Relaxed structures from a DFT study of SiCl3I adsorbed on Si-terminated C49-TiSi2(021) (axes a < c < b)

They can include metastable forms and reference structures, such as a clean host or a free molecule. Learned potentials proposed many of the starting structures, and made any amorphous part.

A slab (Cl3ISi61Ti30), relaxed in rev-vdW-DF2 with the first 50 atoms held:
95
Lattice="11.7086 0 0 -1.6479 11.592 0 0 0 27.5" pbc="T T F"
Si 1.822 2.099 6
Si 10.859 4.418 6
Si 8.188 6.736 6
Si 5.517 9.055 6
Si 2.845 11.373 6
Si 8.806 2.053 6.371
Si 6.135 4.371 6.371
Si 3.464 6.689 6.371
Si 0.793 9.008 6.371
Si 9.83 11.326 6.371
Ti 7.108 0.096 7.026
Ti 4.437 2.414 7.026
Ti 1.766 4.732 7.026
Ti -0.906 7.051 7.026
Ti 8.132 9.369 7.026
Ti 11.299 2.226 7.299
Ti 8.627 4.544 7.299
Ti 5.956 6.863 7.299
Ti 3.285 9.181 7.299
Ti 0.614 11.499 7.299
Si 9.6 0.269 7.954
Si 6.929 2.587 7.954
Si 4.258 4.906 7.954
Si 1.586 7.224 7.954
Si -1.085 9.543 7.954
Si 4.876 0.222 8.325
Si 2.205 2.541 8.325
Si -0.466 4.859 8.325
Si 8.571 7.177 8.325
Si 5.9 9.496 8.325
Si 0.732 0.844 9.162
Si 9.77 3.162 9.162
Si 7.098 5.481 9.162
Si 4.427 7.799 9.162
Si 1.756 10.117 9.162
Si 7.717 0.797 9.533
Si 5.045 3.115 9.533
Si 2.374 5.434 9.533
Si -0.297 7.752 9.533
Si 8.74 10.07 9.533
Ti 3.347 1.158 10.188
Ti 0.676 3.477 10.188
Ti 9.713 5.795 10.188
Ti 7.042 8.114 10.188
Ti 4.371 10.432 10.188
Ti 10.209 0.97 10.46
Ti 7.538 3.289 10.46
Ti 4.866 5.607 10.46
Ti 2.195 7.926 10.46
Ti -0.476 10.244 10.46
Si 5.845 1.337 11.136
Si 3.172 3.657 11.135
Si 0.502 5.973 11.136
Si 9.54 8.291 11.134
Si 6.865 10.611 11.136
Si 1.149 1.324 11.516
Si 10.186 3.641 11.517
Si 7.516 5.961 11.516
Si 4.844 8.279 11.515
Si 2.171 10.597 11.515
Si 8.715 1.947 12.326
Si 6.044 4.268 12.328
Si 3.372 6.584 12.324
Si 0.702 8.903 12.327
Si 9.74 11.222 12.328
Si 3.924 1.83 12.807
Si 1.253 4.143 12.814
Si 10.291 6.461 12.811
Si 7.629 8.778 12.802
Si 4.945 11.097 12.825
Ti 11.251 2.17 13.339
Ti 8.579 4.489 13.339
Ti 5.909 6.811 13.336
Ti 3.235 9.123 13.332
Ti 0.567 11.446 13.338
Ti 6.46 2.049 13.616
Ti 3.789 4.369 13.615
Ti 1.117 6.685 13.615
Ti 10.158 9.002 13.613
Ti 7.485 11.319 13.613
Si 5.831 9.386 14.349
Si 4.778 0.14 14.363
Si 2.124 2.446 14.367
Si -0.551 4.765 14.367
Si 8.491 7.082 14.367
Si 8.885 2.14 14.643
Si 6.215 4.465 14.645
Si 3.541 6.784 14.641
Si 0.875 9.101 14.644
Si 9.911 11.418 14.644
Cl 5.648 7.035 17.785
Cl 7.996 9.384 17.793
I 4.5 10.531 17.806
Si 6.151 8.883 18.513
Cl 6.234 8.78 20.55

A slab (Cl3ISi61Ti30), relaxed in rev-vdW-DF2 with the first 50 atoms held:
95
Lattice="11.7086 0 0 -1.6479 11.592 0 0 0 27.5" pbc="T T F"
Si 1.822 2.099 6
Si 10.859 4.418 6
Si 8.188 6.736 6
Si 5.517 9.055 6
Si 2.845 11.373 6
Si 8.806 2.053 6.371
Si 6.135 4.371 6.371
Si 3.464 6.689 6.371
Si 0.793 9.008 6.371
Si 9.83 11.326 6.371
Ti 7.108 0.096 7.026
Ti 4.437 2.414 7.026
Ti 1.766 4.732 7.026
Ti -0.906 7.051 7.026
Ti 8.132 9.369 7.026
Ti 11.299 2.226 7.299
Ti 8.627 4.544 7.299
Ti 5.956 6.863 7.299
Ti 3.285 9.181 7.299
Ti 0.614 11.499 7.299
Si 9.6 0.269 7.954
Si 6.929 2.587 7.954
Si 4.258 4.906 7.954
Si 1.586 7.224 7.954
Si -1.085 9.543 7.954
Si 4.876 0.222 8.325
Si 2.205 2.541 8.325
Si -0.466 4.859 8.325
Si 8.571 7.177 8.325
Si 5.9 9.496 8.325
Si 0.732 0.844 9.162
Si 9.77 3.162 9.162
Si 7.098 5.481 9.162
Si 4.427 7.799 9.162
Si 1.756 10.117 9.162
Si 7.717 0.797 9.533
Si 5.045 3.115 9.533
Si 2.374 5.434 9.533
Si -0.297 7.752 9.533
Si 8.74 10.07 9.533
Ti 3.347 1.158 10.188
Ti 0.676 3.477 10.188
Ti 9.713 5.795 10.188
Ti 7.042 8.114 10.188
Ti 4.371 10.432 10.188
Ti 10.209 0.97 10.46
Ti 7.538 3.289 10.46
Ti 4.866 5.607 10.46
Ti 2.195 7.926 10.46
Ti -0.476 10.244 10.46
Si 5.844 1.338 11.136
Si 3.173 3.654 11.136
Si 0.5 5.976 11.133
Si 9.538 8.293 11.136
Si 6.869 10.61 11.135
Si 1.149 1.324 11.516
Si 10.186 3.643 11.516
Si 7.514 5.96 11.517
Si 4.844 8.279 11.516
Si 2.172 10.596 11.515
Si 8.716 1.948 12.327
Si 6.043 4.265 12.326
Si 3.373 6.586 12.328
Si 0.702 8.902 12.327
Si 9.739 11.22 12.323
Si 3.924 1.82 12.825
Si 1.251 4.152 12.8
Si 10.29 6.461 12.811
Si 7.62 8.779 12.814
Si 4.953 11.098 12.808
Ti 11.255 2.172 13.337
Ti 8.58 4.489 13.339
Ti 5.907 6.807 13.339
Ti 3.237 9.127 13.339
Ti 0.563 11.441 13.332
Ti 6.461 2.048 13.616
Ti 3.787 4.366 13.613
Ti 1.116 6.686 13.613
Ti 10.156 9.002 13.616
Ti 7.487 11.322 13.614
Si 4.808 0.115 14.364
Si 2.104 2.46 14.35
Si -0.549 4.766 14.365
Si 8.489 7.08 14.367
Si 5.818 9.402 14.368
Si 8.888 2.144 14.644
Si 6.212 4.462 14.643
Si 3.542 6.781 14.645
Si 0.873 9.101 14.644
Si 9.911 11.415 14.64
I 3.13 1.05 17.815
Cl 11.23 1.774 17.803
Cl 1.576 4.383 17.826
Si 1.298 2.488 18.533
Cl 1.189 2.542 20.571

A slab (Cl3ISi61Ti30), relaxed in rev-vdW-DF2 with the first 50 atoms held:
95
Lattice="11.7086 0 0 -1.6479 11.592 0 0 0 27.5" pbc="T T F"
Si 1.822 2.099 6
Si 10.859 4.418 6
Si 8.188 6.736 6
Si 5.517 9.055 6
Si 2.845 11.373 6
Si 8.806 2.053 6.371
Si 6.135 4.371 6.371
Si 3.464 6.689 6.371
Si 0.793 9.008 6.371
Si 9.83 11.326 6.371
Ti 7.108 0.096 7.026
Ti 4.437 2.414 7.026
Ti 1.766 4.732 7.026
Ti -0.906 7.051 7.026
Ti 8.132 9.369 7.026
Ti 11.299 2.226 7.299
Ti 8.627 4.544 7.299
Ti 5.956 6.863 7.299
Ti 3.285 9.181 7.299
Ti 0.614 11.499 7.299
Si 9.6 0.269 7.954
Si 6.929 2.587 7.954
Si 4.258 4.906 7.954
Si 1.586 7.224 7.954
Si -1.085 9.543 7.954
Si 4.876 0.222 8.325
Si 2.205 2.541 8.325
Si -0.466 4.859 8.325
Si 8.571 7.177 8.325
Si 5.9 9.496 8.325
Si 0.732 0.844 9.162
Si 9.77 3.162 9.162
Si 7.098 5.481 9.162
Si 4.427 7.799 9.162
Si 1.756 10.117 9.162
Si 7.717 0.797 9.533
Si 5.045 3.115 9.533
Si 2.374 5.434 9.533
Si -0.297 7.752 9.533
Si 8.74 10.07 9.533
Ti 3.347 1.158 10.188
Ti 0.676 3.477 10.188
Ti 9.713 5.795 10.188
Ti 7.042 8.114 10.188
Ti 4.371 10.432 10.188
Ti 10.209 0.97 10.46
Ti 7.538 3.289 10.46
Ti 4.866 5.607 10.46
Ti 2.195 7.926 10.46
Ti -0.476 10.244 10.46
Si 5.845 1.337 11.136
Si 3.172 3.657 11.135
Si 0.502 5.973 11.136
Si 9.54 8.291 11.134
Si 6.865 10.611 11.136
Si 1.149 1.324 11.516
Si 10.186 3.641 11.517
Si 7.516 5.961 11.516
Si 4.844 8.279 11.515
Si 2.171 10.597 11.515
Si 8.715 1.946 12.326
Si 6.044 4.267 12.328
Si 3.372 6.584 12.324
Si 0.701 8.903 12.327
Si 9.74 11.222 12.328
Si 3.924 1.829 12.807
Si 1.253 4.143 12.814
Si 10.291 6.461 12.811
Si 7.629 8.778 12.801
Si 4.945 11.097 12.825
Ti 11.251 2.17 13.339
Ti 8.579 4.489 13.339
Ti 5.909 6.811 13.337
Ti 3.235 9.123 13.331
Ti 0.567 11.445 13.339
Ti 6.461 2.049 13.616
Ti 3.789 4.369 13.615
Ti 1.117 6.685 13.616
Ti 10.158 9.002 13.613
Ti 7.485 11.319 13.613
Si 5.833 9.385 14.349
Si 4.779 0.14 14.364
Si 2.124 2.446 14.368
Si -0.551 4.764 14.367
Si 8.491 7.082 14.366
Si 8.885 2.14 14.643
Si 6.215 4.465 14.645
Si 3.541 6.784 14.641
Si 0.874 9.1 14.644
Si 9.911 11.417 14.644
Cl 5.671 6.955 17.771
Cl 7.991 9.333 17.79
I 4.481 10.437 17.816
Si 6.154 8.805 18.509
Cl 6.24 8.69 20.546

A slab (Cl3ISi61Ti30), relaxed in rev-vdW-DF2 with the first 50 atoms held:
95
Lattice="11.7086 0 0 -1.6479 11.592 0 0 0 27.5" pbc="T T F"
Si 1.822 2.099 6
Si 10.859 4.418 6
Si 8.188 6.736 6
Si 5.517 9.055 6
Si 2.845 11.373 6
Si 8.806 2.053 6.371
Si 6.135 4.371 6.371
Si 3.464 6.689 6.371
Si 0.793 9.008 6.371
Si 9.83 11.326 6.371
Ti 7.108 0.096 7.026
Ti 4.437 2.414 7.026
Ti 1.766 4.732 7.026
Ti -0.906 7.051 7.026
Ti 8.132 9.369 7.026
Ti 11.299 2.226 7.299
Ti 8.627 4.544 7.299
Ti 5.956 6.863 7.299
Ti 3.285 9.181 7.299
Ti 0.614 11.499 7.299
Si 9.6 0.269 7.954
Si 6.929 2.587 7.954
Si 4.258 4.906 7.954
Si 1.586 7.224 7.954
Si -1.085 9.543 7.954
Si 4.876 0.222 8.325
Si 2.205 2.541 8.325
Si -0.466 4.859 8.325
Si 8.571 7.177 8.325
Si 5.9 9.496 8.325
Si 0.732 0.844 9.162
Si 9.77 3.162 9.162
Si 7.098 5.481 9.162
Si 4.427 7.799 9.162
Si 1.756 10.117 9.162
Si 7.717 0.797 9.533
Si 5.045 3.115 9.533
Si 2.374 5.434 9.533
Si -0.297 7.752 9.533
Si 8.74 10.07 9.533
Ti 3.347 1.158 10.188
Ti 0.676 3.477 10.188
Ti 9.713 5.795 10.188
Ti 7.042 8.114 10.188
Ti 4.371 10.432 10.188
Ti 10.209 0.97 10.46
Ti 7.538 3.289 10.46
Ti 4.866 5.607 10.46
Ti 2.195 7.926 10.46
Ti -0.476 10.244 10.46
Si 5.844 1.338 11.136
Si 3.173 3.654 11.136
Si 0.5 5.976 11.134
Si 9.538 8.293 11.136
Si 6.869 10.61 11.135
Si 1.149 1.324 11.515
Si 10.186 3.643 11.516
Si 7.514 5.96 11.517
Si 4.844 8.279 11.516
Si 2.172 10.596 11.515
Si 8.717 1.948 12.328
Si 6.043 4.265 12.326
Si 3.373 6.586 12.328
Si 0.702 8.903 12.327
Si 9.739 11.22 12.324
Si 3.925 1.82 12.825
Si 1.251 4.151 12.802
Si 10.291 6.461 12.811
Si 7.62 8.779 12.814
Si 4.954 11.097 12.806
Ti 11.254 2.172 13.336
Ti 8.58 4.489 13.339
Ti 5.908 6.807 13.339
Ti 3.238 9.128 13.338
Ti 0.563 11.442 13.331
Ti 6.462 2.048 13.615
Ti 3.787 4.367 13.613
Ti 1.117 6.687 13.613
Ti 10.156 9.002 13.615
Ti 7.487 11.322 13.615
Si 2.106 2.457 14.349
Si 4.81 0.113 14.362
Si -0.548 4.767 14.367
Si 8.489 7.081 14.367
Si 5.818 9.402 14.367
Si 8.889 2.145 14.645
Si 6.211 4.461 14.643
Si 3.543 6.783 14.644
Si 0.873 9.102 14.644
Si 9.913 11.416 14.641
I 3.423 1.263 17.803
Cl -0.187 1.98 17.778
Cl 1.862 4.595 17.791
Si 1.586 2.703 18.509
Cl 1.473 2.771 20.546

A slab (Cl3ISi61Ti30), relaxed in rev-vdW-DF2 with the first 50 atoms held:
95
Lattice="11.7086 0 0 -1.6479 11.592 0 0 0 27.5" pbc="T T F"
Si 1.822 2.099 6
Si 10.859 4.418 6
Si 8.188 6.736 6
Si 5.517 9.055 6
Si 2.845 11.373 6
Si 8.806 2.053 6.371
Si 6.135 4.371 6.371
Si 3.464 6.689 6.371
Si 0.793 9.008 6.371
Si 9.83 11.326 6.371
Ti 7.108 0.096 7.026
Ti 4.437 2.414 7.026
Ti 1.766 4.732 7.026
Ti -0.906 7.051 7.026
Ti 8.132 9.369 7.026
Ti 11.299 2.226 7.299
Ti 8.627 4.544 7.299
Ti 5.956 6.863 7.299
Ti 3.285 9.181 7.299
Ti 0.614 11.499 7.299
Si 9.6 0.269 7.954
Si 6.929 2.587 7.954
Si 4.258 4.906 7.954
Si 1.586 7.224 7.954
Si -1.085 9.543 7.954
Si 4.876 0.222 8.325
Si 2.205 2.541 8.325
Si -0.466 4.859 8.325
Si 8.571 7.177 8.325
Si 5.9 9.496 8.325
Si 0.732 0.844 9.162
Si 9.77 3.162 9.162
Si 7.098 5.481 9.162
Si 4.427 7.799 9.162
Si 1.756 10.117 9.162
Si 7.717 0.797 9.533
Si 5.045 3.115 9.533
Si 2.374 5.434 9.533
Si -0.297 7.752 9.533
Si 8.74 10.07 9.533
Ti 3.347 1.158 10.188
Ti 0.676 3.477 10.188
Ti 9.713 5.795 10.188
Ti 7.042 8.114 10.188
Ti 4.371 10.432 10.188
Ti 10.209 0.97 10.46
Ti 7.538 3.289 10.46
Ti 4.866 5.607 10.46
Ti 2.195 7.926 10.46
Ti -0.476 10.244 10.46
Si 5.842 1.337 11.136
Si 3.173 3.655 11.136
Si 0.5 5.976 11.135
Si 9.539 8.292 11.136
Si 6.869 10.61 11.134
Si 1.148 1.323 11.514
Si 10.186 3.643 11.516
Si 7.514 5.96 11.517
Si 4.845 8.279 11.516
Si 2.173 10.598 11.515
Si 8.717 1.948 12.327
Si 6.043 4.265 12.327
Si 3.373 6.586 12.328
Si 0.701 8.903 12.324
Si 9.739 11.221 12.327
Si 3.921 1.824 12.825
Si 1.252 4.149 12.806
Si 10.29 6.462 12.814
Si 7.62 8.78 12.811
Si 4.957 11.096 12.803
Ti 11.253 2.172 13.338
Ti 8.579 4.489 13.339
Ti 5.908 6.808 13.339
Ti 3.238 9.129 13.336
Ti 0.564 11.442 13.332
Ti 6.462 2.046 13.612
Ti 3.789 4.368 13.615
Ti 1.118 6.688 13.615
Ti 10.155 9.004 13.615
Ti 7.487 11.321 13.613
Si 4.807 0.112 14.349
Si 2.106 2.459 14.362
Si -0.547 4.765 14.367
Si 8.487 7.083 14.367
Si 5.82 9.401 14.367
Si 8.888 2.144 14.643
Si 6.214 4.459 14.643
Si 3.544 6.784 14.646
Si 0.87 9.103 14.641
Si 9.912 11.419 14.644
Cl 7.029 0.169 17.787
I 3.572 1.427 17.794
Cl 2.959 9.488 17.804
Si 3.522 11.326 18.514
Cl 3.606 11.239 20.553
